Computed properties of SrMg2InO (P4/mmm)

This crystal was derived from Ca3InO (Pm-3m; itself a constructed crystal) by replacing 66.7% of the Ca by Mg in an ordered pattern, then replacing Ca by Sr.

We optimised the atoms and lattice with plane-wave r2SCAN in VASP, keeping the symmetry. We then ran RPA@r2SCAN (VASP) on the result. For comparison we relaxed it with PBEsol (VASP) and the machine-learned potential MACE-MPA-0.

Computing times, on virtual CPUs of a shared AMD EPYC server
Method | k-points | One run
r2SCAN (VASP) | 9×9×9 | not given
r2SCAN (GPAW) | 9×9×9 | 4.8 min on 6 CPUs
PBEsol (VASP) | 9×9×9 | not given
LAK (VASP) | 9×9×9 | not given
OFR2 (VASP) | 9×9×9 | not given
RPA@r2SCAN (VASP) | n/a | not given
MACE-MPA-0 | n/a | under 1 s on 1 CPU
One run is the wall time to compute the 5-atom cell from scratch, at fixed geometry with those k-points, plus any analysis of its bands, orbitals and charges, which differs between methods. The RPA's time for a cell covers about twenty starts of its program, on the primitive cell and several k-meshes, which count as one run.

A machine-learned potential finds that this structure, once disturbed, distorts and gains at least 84 meV per atom. The RPA's numerical error is about 5 meV per atom in a crystal with a clear gap and 15 in one without, or at times three times that, so it doesn't resolve smaller differences. The density of states is a broadened average over interpolated bands, and can be 20% or more from the value at the Fermi level itself.

The crystal is tetragonal, P4/mmm (No. 123), with a = 4.537 Å, c = 4.994 Å. Its sites are O 1d (1/2, 1/2, 1/2); Mg 2e (0, 1/2, 1/2); Sr 1c (1/2, 1/2, 0); In 1a (0, 0, 0).

At 0 K, MACE-MPA-0 finds it unstable, with imaginary vibration in a supercell of 40 atoms (down to 41i cm⁻¹).

Method | Formation energy (eV/atom) | Volume per atom (Å³) | Bulk modulus (GPa) | Density of states within 0.4 eV of E_F (states/eV per atom)
r2SCAN | −1.089 | 20.56 | n/a | 0.31
PBEsol | −1.038 | 20.32 | n/a | 0.36
RPA@r2SCAN | −1.073 | n/a | n/a | n/a
MACE-MPA-0 | −1.049 | 21.00 | 57 | n/a

It has no band gap in r2SCAN, and the states at the Fermi level are mainly In p and Sr d.